Relaxed structures: amorphous La71Hf29 oxide

A learned potential made each cell by melting and quenching, and DFT then relaxed it at 0 K.

A cell of the glass, with its volume free (Hf11La26O61), relaxed in r2SCAN+rVV10:
98
Lattice="11.6199 0 0 0 11.6199 0 0 0 11.6199" pbc="T T T"
La 0.57 1.286 0.207
O 3.039 5.191 0.416
La 6.592 8.74 0.477
Hf 3.318 7.145 0.571
La 7.266 1.242 0.742
La 3.502 10.597 0.726
O 1.924 8.736 0.859
O 4.942 2.233 1.05
O 10.643 8.424 1.248
Hf 10.038 10.479 1.232
O 9.492 0.783 1.533
O 4.471 8.613 1.516
O 8.163 5.925 1.554
O 11.329 2.958 1.806
La 0.941 4.796 1.833
O 5.999 10.875 1.799
O 2.364 0.79 2.001
O 8.4 9.562 1.996
O 5.284 5.474 2.124
Hf 3.743 2.023 2.614
O 11.466 10.688 2.633
O 2.899 6.888 2.755
La 0.861 8.417 2.882
O 7.664 3.207 3.01
O 2.885 3.754 2.991
Hf 7.042 5.061 3.039
La 9.234 7.499 2.995
O 11.362 6.407 3.143
O 6.556 8.132 3.171
Hf 7.12 10.307 3.402
La 9.832 2.102 3.492
Hf 4.514 8.505 3.513
Hf 3.917 5.345 3.707
O 7.749 0.476 3.994
O 2.89 9.528 4.189
O 4.4 1.332 4.343
O 5.54 4.49 4.546
O 8.062 5.987 4.472
O 5.54 9.915 4.629
La 1.023 11.318 4.61
O 8.458 9.386 4.936
O 4.509 7.097 4.955
La 6.513 2.346 5.142
O 10.694 0.654 5.235
O 2.709 5.175 5.349
O 0.355 9.127 5.256
O 11.216 3.772 5.416
O 8.775 2.437 5.784
La 6.746 7.966 5.867
La 2.332 7.87 6.18
La 8.653 11.552 6.178
La 9.069 4.731 6.336
Hf 1.005 4.822 6.252
La 4.366 11.197 6.325
O 1.351 0.357 6.82
O 0.265 6.561 6.764
O 6.443 0.678 6.887
La 10.494 8.503 6.953
O 6.855 3.94 7.055
O 8.663 7.028 7.113
La 4.743 4.941 7.196
La 11.147 2.055 7.402
O 5.625 9.524 7.389
O 2.729 9.521 7.716
O 1.318 3.716 7.802
O 6.015 6.742 7.83
O 3.116 6.439 7.853
O 8.989 9.946 8.072
O 3.57 0.486 8.315
O 9.718 3.859 8.432
O 9.137 0.899 8.467
Hf 1.726 11.116 8.603
O 0.025 9.675 8.753
La 7.675 2.771 8.925
Hf 7.844 6.975 8.985
La 4.431 8.15 9.063
La 6.729 10.82 9.099
O 0.057 0.714 9.277
O 4.386 4.006 9.448
Hf 10.077 10.989 9.494
La 2.002 4.948 9.845
O 6.982 8.504 9.808
O 9.632 7.081 9.937
O 7.386 5.332 9.962
La 3.909 1.754 10.133
O 6.241 1.25 10.167
O 2.419 7.339 10.38
O 2.293 11.512 10.596
O 4.993 10.037 10.678
La 0.146 8.118 10.81
O 1.869 2.829 10.934
O 8.555 10.863 10.922
La 9.449 5.017 11.202
O 5.074 6.956 11.174
O 11.188 10.598 11.236
O 7.961 3.176 11.338
La 5.568 4.686 11.437
O 0.153 5.638 11.374

A cell of the glass, with its volume free (Hf11La28O64), relaxed in r2SCAN+rVV10:
103
Lattice="11.7664 0 0 0 11.7664 0 0 0 11.7664" pbc="T T T"
O 8.836 0.064 0.168
O 4.836 7.722 0.198
O 11.221 8.054 0.229
O 1.594 6.071 0.39
O 6.55 2.812 0.533
O 3.882 2.026 0.919
La 8.727 3.44 0.968
O 9.133 5.888 1.001
Hf 5.304 9.698 1.034
O 7.22 9.07 1.141
O 3.122 10.94 1.085
O 1.046 1.459 1.211
O 11.21 3.862 1.234
La 0.69 10.008 1.449
O 6.018 11.554 1.421
La 7.001 6.69 1.604
O 4.99 5.214 1.871
La 11.275 6.152 1.9
La 3.205 6.862 1.889
Hf 2.743 0.907 2.178
O 10.232 10.071 2.314
La 8.219 11.53 2.428
La 5.424 2.829 2.591
O 9.406 1.806 2.654
O 4.632 8.789 2.676
O 1.498 8.316 2.85
La 11.62 2.483 3.033
O 7.516 3.996 3.125
O 1.451 5.508 3.309
O 1.559 11.307 3.423
O 2.16 2.335 3.606
O 4.186 0.568 3.764
O 7.031 1.418 3.947
O 7.292 7.089 3.916
O 10.891 7.107 4.121
O 10.224 4.03 4.172
La 3.262 9.684 4.257
Hf 8.644 2.759 4.411
Hf 1.12 7.117 4.622
La 10.51 9.39 4.627
O 4.801 3.508 4.739
O 3.213 7.12 4.828
La 2.597 4.225 4.946
La 6.307 5.249 4.936
O 8.506 10.684 4.856
Hf 5.641 0.7 5.243
O 0.883 8.907 5.543
O 5.509 10.515 5.496
La 2.143 0.73 5.55
O 9.92 1.5 5.644
La 7.097 8.734 5.554
O 7.975 3.935 5.921
La 9.924 5.602 5.992
O 0.806 5.932 6.207
O 1.271 2.812 6.398
O 2.982 10.312 6.524
O 4.21 1.124 6.627
O 5.942 6.86 6.567
O 9.144 7.848 6.552
Hf 8.793 11.66 6.684
O 7.064 0.997 6.764
O 10.405 10.297 6.893
O 0.669 0.313 7.247
O 3.332 4.753 7.167
La 3.661 7.013 7.166
Hf 11.326 2.029 7.359
O 10.671 3.968 7.462
O 7.801 10.077 7.617
La 0.953 9.812 7.764
La 4.734 10.797 7.989
O 9.598 1.148 8.217
La 1.061 4.787 8.235
La 8.017 3.059 8.292
O 8.34 5.353 8.304
Hf 9.54 8.987 8.292
La 3.843 2.717 8.356
O 4.995 8.615 8.497
La 6.725 6.93 8.878
O 11.308 8.083 8.979
O 2.217 7.284 9.119
O 2.828 9.915 9.189
O 0.319 2.436 9.262
O 5.836 2.863 9.435
O 4.612 6.338 9.607
O 9.901 10.428 9.695
O 3.717 0.722 9.816
O 8.579 7.992 9.829
O 2.886 3.93 10.048
O 0.037 5.478 10.201
Hf 3.868 8.196 10.201
La 9.471 5.662 10.291
La 10.482 0.769 10.413
O 9.18 3.21 10.423
Hf 0.813 7.348 10.636
Hf 2.701 11.039 10.81
O 4.794 10.168 10.858
O 7.04 5.653 11.015
O 0.743 11.2 10.963
La 5.727 1.022 11.238
La 5.033 4.629 11.156
La 1.185 3.425 11.435
O 2.226 8.723 11.458
La 9.236 9.407 11.657

A cell of the glass, with its volume free (Hf11La26O61), relaxed in r2SCAN+rVV10:
98
Lattice="11.5616 0 0 0 11.5616 0 0 0 11.5616" pbc="T T T"
O 10.946 0.637 0.239
La 9.245 2.95 0.25
O 5.038 9.233 0.828
O 7.143 7.703 0.867
O 8.98 5.179 1.039
O 2.689 3.647 1.131
O 11.347 3.574 1.111
La 9.69 10.477 1.137
O 1.376 6.022 1.219
O 7.135 11.018 1.169
O 6.986 3.11 1.272
O 4.778 6.083 1.314
O 2.151 0.999 1.537
O 4.901 1.291 1.624
O 1.674 9.281 1.579
La 3.476 10.656 1.933
O 8.982 1.273 2.07
Hf 6.913 1.27 2.152
La 0.16 1.578 2.331
La 6.978 5.365 2.372
Hf 6.548 9.159 2.374
Hf 3.487 2.313 2.507
O 10.707 7.977 2.542
La 10.965 5.498 2.567
La 3.005 5.722 2.897
O 11.018 10.891 2.965
O 4.571 3.883 3.109
O 8.234 9.879 3.253
Hf 0.652 9.191 3.396
O 5.161 10.013 3.529
O 1.19 4.095 3.647
O 8.954 5.925 3.619
O 6.601 7.515 3.622
O 6.989 1.116 4.086
O 1.793 7.551 4.086
O 2.214 10.361 4.1
O 3.494 1.55 4.317
La 9.373 0.613 4.418
La 9.172 8.145 4.438
O 9.836 3.213 4.454
O 6.808 4.728 4.829
O 0.125 1.448 4.893
O 4.269 6.201 5.054
La 3.738 8.801 5.155
O 11.211 9.004 5.212
Hf 0.264 3.455 5.342
Hf 8.825 4.764 5.333
Hf 6.18 6.629 5.507
La 4.54 3.497 5.552
O 10.885 5.348 5.654
La 2.101 0.565 5.881
La 6.195 11.292 5.981
O 2.146 3.103 6.128
O 8.25 6.695 6.115
O 6.087 8.595 6.216
La 0.802 7.19 6.33
O 8.547 0.039 6.441
O 3.765 10.651 6.596
O 5.447 1.793 6.793
O 8.681 3.912 7.137
O 2.837 7.986 7.24
O 11.468 3.16 7.385
O 5.921 6.021 7.446
O 1.473 5.4 7.848
La 9.673 1.703 7.892
O 4.013 3.738 7.95
O 10.702 7.558 7.975
Hf 1.924 3.427 8.236
La 7.461 7.946 8.151
O 2.556 1.418 8.298
O 5.817 11.3 8.382
La 10.536 5.22 8.454
La 3.751 6.096 8.519
O 11.261 0.28 8.585
Hf 4.615 1.394 8.632
La 6.941 4.231 8.693
La 3.57 9.645 8.793
La 10.664 9.669 8.917
O 8.409 6.073 9.305
O 8.789 2.91 9.63
O 5.711 8.524 9.649
O 8.357 9.608 9.644
O 1.407 9.824 9.727
O 5.698 2.458 9.891
O 0.717 3.001 9.946
O 2.81 4.509 10.133
O 3.898 0.054 10.185
La 1.316 0.619 10.343
O 5.628 5.652 10.315
O 3.376 7.578 10.464
La 6.396 10.628 10.502
O 11.345 5.792 10.648
O 10.589 8.867 11.175
La 9.123 7.035 11.267
Hf 1.193 4.415 11.399
Hf 5.189 7.401 11.372
La 1.191 7.941 11.36
La 4.749 3.855 11.521

A cell of the glass, with its volume free (Hf11La28O64), relaxed in r2SCAN+rVV10:
103
Lattice="11.7297 0 0 0 11.7297 0 0 0 11.7297" pbc="T T T"
O 3.193 3.923 0.037
La 8.289 5.389 0.449
O 1.54 6.38 0.398
La 3.893 6.499 0.505
O 10.593 6.581 0.533
La 7.017 8.964 0.507
O 5.257 0.5 0.676
La 1.688 2.001 0.696
La 5.353 3.095 0.695
O 4.682 8.607 0.698
Hf 0.301 7.927 0.999
O 0.254 3.894 1.11
O 5.941 5.369 1.083
O 11.557 0.491 1.306
O 1.902 9.237 1.435
O 8.026 11.432 1.462
La 9.098 2.146 1.689
O 10.946 9.544 1.802
O 8.022 7.321 1.852
O 2.587 0.016 2.111
Hf 6.215 0.109 2.343
O 8.916 4.306 2.359
Hf 0.827 10.832 2.4
O 6.765 2.133 2.523
O 5.869 9.884 2.726
O 3.987 3.064 2.828
La 1.973 4.758 2.813
O 3.911 6.705 2.88
O 0.558 6.985 2.941
La 3.709 9.163 3.068
La 6.319 6.56 3.212
La 10.045 5.976 3.426
O 1.129 2.937 3.728
La 9.635 10.678 3.697
O 9.388 1.158 3.754
O 0.395 0.25 3.966
O 5.296 0.609 4.13
Hf 5.664 2.778 4.214
La 2.8 1.357 4.32
O 0.549 9.477 4.258
O 5.947 4.756 4.628
O 8.178 6.512 4.667
Hf 1.021 7.531 4.861
O 7.982 9.877 4.858
La 11.024 2.205 5.119
O 1.633 5.584 5.102
O 3.073 8.035 5.098
O 2.791 10.66 5.132
O 10.164 4.38 5.223
O 10.932 7.12 5.488
O 4.166 2.824 5.61
O 6.937 2.315 5.706
Hf 0.735 10.982 5.737
La 3.852 5.439 6.036
La 6.622 11.285 5.97
La 7.956 4.582 6.119
O 10.486 11.178 6.098
O 1.204 1.156 6.228
La 8.818 7.935 6.406
Hf 3.153 9.298 6.681
O 4.907 10.162 7.049
La 11.604 5.215 7.134
O 1.382 7.977 7.223
O 6.895 6.729 7.423
O 7.68 9.65 7.537
O 10.932 2.778 7.64
O 3.992 7.585 7.625
O 1.647 10.497 7.556
La 5.415 2.295 7.7
O 4.754 4.494 7.831
O 9.568 5.954 7.84
O 2.247 5.097 7.948
O 7.444 3.699 8.243
O 10.454 8.835 8.2
La 9.356 11.086 8.216
O 7.205 0.618 8.26
O 3.167 2.235 8.52
La 1.12 1.362 8.623
La 5.97 8.712 8.63
Hf 2.436 6.928 8.823
Hf 0.554 9.309 8.928
La 9.305 2.987 9.333
La 6.293 5.379 9.251
O 11.487 11.109 9.307
O 0.467 6.485 9.482
Hf 3.241 3.913 9.6
O 2.427 8.805 9.749
La 9.79 7.273 9.821
O 3.863 5.974 9.939
O 5.157 3.186 10.05
O 1.153 3.515 10.122
O 5.552 10.278 10.343
O 9.353 0.936 10.376
O 10.074 4.79 10.501
O 7.397 7.169 10.544
O 8.445 9.987 10.522
La 7.003 0.365 10.573
O 2.064 0.523 10.789
O 11.569 8.839 10.877
Hf 0.24 5.036 11.207
La 3.451 10.477 11.365
La 10.385 10.868 11.487
O 7.75 3.078 11.574

A cell of the glass, with its volume free (Hf11La26O61), relaxed in r2SCAN+rVV10:
98
Lattice="11.4931 0 0 0 11.4931 0 0 0 11.4931" pbc="T T T"
O 10.314 7.132 0.287
La 5.804 7.681 0.531
Hf 8.61 2.307 0.627
O 8.877 0.268 0.815
O 7.634 6.075 0.996
O 2.053 4.263 1.1
O 3.621 8.378 1.083
O 4.726 2.536 1.316
O 6.122 11.128 1.343
O 1.687 1.091 1.393
O 4.582 5.803 1.502
La 11.063 11.445 1.489
La 2.098 6.612 1.688
Hf 7.898 10.141 1.726
O 10.353 2.563 1.76
O 7.452 2.679 2.097
La 2.734 10.182 2.248
La 9.324 6.869 2.31
O 9.771 9.518 2.37
O 7.082 8.418 2.451
La 6.372 4.711 2.608
O 1.045 8.472 2.559
La 2.786 2.691 2.969
La 5.978 1.096 3.145
O 11.213 5.367 3.232
O 3.77 0.387 3.503
Hf 10.216 3.513 3.617
O 8.598 4.757 3.576
O 0.648 11.223 3.582
O 7.551 10.653 3.838
O 5.05 3.251 3.992
O 0.679 2.78 4.14
O 2.454 5.559 4.055
O 6.565 6.676 4.289
La 11.266 9.145 4.299
Hf 7.221 8.658 4.436
O 9.81 1.712 4.547
O 2.938 8.881 4.828
La 4.268 6.828 4.934
O 9.029 7.951 5.004
Hf 0.129 0.948 5.092
Hf 0.74 5.416 5.062
O 5.871 0.929 5.62
O 10.345 4.349 5.621
O 5.678 9.012 5.602
La 3.827 11.225 5.765
La 7.984 5.352 5.89
O 0.513 7.269 5.932
O 10.36 10.932 5.892
La 8.251 0.578 5.998
O 3.388 2.062 6.01
Hf 5.288 2.929 6.006
O 5.439 5.054 6.182
O 1.38 10.637 6.208
O 7.35 3.048 6.253
Hf 2.133 8.744 6.712
O 1.172 4.468 6.762
O 0.414 1.797 6.922
O 3.192 6.977 7.093
La 9.561 8.343 7.423
Hf 10.619 3.377 7.474
O 8.059 10.18 7.548
O 3.661 9.637 7.667
O 7.603 7.167 7.792
O 9.408 1.722 7.949
La 5.976 9.082 7.973
La 2.514 2.683 8.092
O 5.046 3.024 8.077
O 9.039 4.566 8.052
La 0.005 11.262 8.188
La 4.996 5.715 8.368
La 1.235 6.072 8.513
O 1.049 8.751 8.49
La 7.407 3.026 8.729
O 2.073 0.302 8.89
O 0.228 3.838 9.088
O 10.536 6.98 9.104
O 3.06 4.845 9.262
O 10.117 9.648 9.439
O 5.98 10.843 9.48
O 4.982 7.731 9.771
La 8.242 10.95 9.919
O 6.434 4.859 9.98
La 3.031 9.05 10.064
La 8.639 5.927 10.224
O 2.894 2.249 10.513
Hf 11.297 8.328 10.521
O 7.386 1.671 10.615
O 11.373 1.174 10.714
O 1.524 7.223 10.731
Hf 1.839 0.588 10.884
O 9.304 3.812 10.988
La 5.158 0.831 11.066
La 4.072 4.171 11.335
O 0.819 10.061 11.269
La 0.229 3.427 11.385
O 7.769 9.203 11.426
O 3.405 10.895 11.431

A cell of the glass, with its volume free (Hf11La28O64), relaxed in r2SCAN+rVV10:
103
Lattice="11.8469 0 0 0 11.8469 0 0 0 11.8469" pbc="T T T"
La 10.051 6.085 0.123
O 4.571 7.238 0.141
O 7.377 10.316 0.064
O 1.21 1.816 0.23
Hf 6.046 8.688 0.167
O 4.641 10.127 0.306
O 4.027 1.418 0.434
O 3.138 4.554 0.416
O 7.986 7.662 0.484
La 8.483 2.941 0.654
La 11.288 0.514 0.917
La 5.853 0.19 1.307
O 2.074 7.508 1.258
Hf 3.605 6.029 1.497
O 11.062 7.958 1.534
O 0.042 5.01 1.638
O 1.408 10.907 1.666
La 9.067 9.566 1.819
O 9.113 4.881 2.049
La 3.261 9.422 2.045
O 6.555 2.546 2.145
O 5.323 5.162 2.159
O 5.855 8.505 2.213
La 2.534 1.303 2.256
O 10.245 2.236 2.298
La 7.298 6.471 2.476
Hf 0.56 6.837 2.647
O 10.386 11.21 2.809
O 7.573 11.297 2.825
Hf 10.738 4.09 3.05
O 4.187 11.485 3.125
O 2.374 5.735 3.173
O 3.798 2.914 3.494
Hf 5.686 3.617 3.537
O 8.303 8.251 3.607
O 1.228 8.283 3.869
O 11.172 5.894 4.02
La 8.981 0.811 4.173
O 0.746 3.394 4.219
La 6.438 9.78 4.214
La 0.155 10.379 4.261
O 6.961 5.074 4.411
O 3.921 9.165 4.416
O 1.922 0.322 4.511
Hf 2.613 4.22 4.596
O 9.566 3.562 4.848
O 4.404 5.244 4.847
O 6.706 2.475 5.08
Hf 3.484 10.997 5.063
O 10.906 0.374 5.479
La 2.547 7.63 5.751
La 9.117 7.744 5.796
O 8.064 11.008 5.809
O 6.378 8.071 5.872
O 10.821 9.358 5.918
Hf 7.881 3.908 5.961
Hf 5.788 6.093 6.046
O 5.149 11.365 6.044
O 1.842 5.377 6.137
La 11.421 4.557 6.17
O 2.047 9.982 6.186
O 3.072 2.887 6.251
La 1.043 1.374 6.468
O 7.778 5.848 6.708
O 10.661 6.431 6.8
La 5.114 1.778 6.982
O 5.871 4.213 7.051
O 4.327 6.667 7.301
La 9.979 10.946 7.304
La 6.472 9.895 7.636
O 2.705 0.275 7.755
O 8.637 3.42 7.765
O 8.524 8.848 7.763
La 3.287 4.415 8.041
O 11.422 0.983 8.193
Hf 2.404 10.108 8.245
O 2.007 8.056 8.276
O 0.181 4.285 8.473
O 4.268 9.665 8.493
La 11.724 6.891 8.717
O 8.107 11.219 9.023
O 4.825 2.079 9.147
La 7.34 5.271 9.071
La 10.366 2.749 9.203
O 4.892 5.235 9.64
La 4.132 7.465 9.565
O 11.071 8.944 9.581
O 9.31 6.46 9.737
O 2.517 3.226 9.85
O 6.325 8.264 9.937
La 8.8 8.671 10.002
O 1.815 10.544 10.11
La 2.791 0.974 10.271
O 0.37 6.591 10.948
Hf 8.4 11.744 10.865
O 9.759 1.337 11.098
O 7.268 4.288 11.11
La 5.044 3.416 11.185
O 10.435 3.951 11.222
La 1.004 4.157 11.337
O 7.073 1.24 11.469
La 0.502 9.041 11.476
O 10.037 10.547 11.664
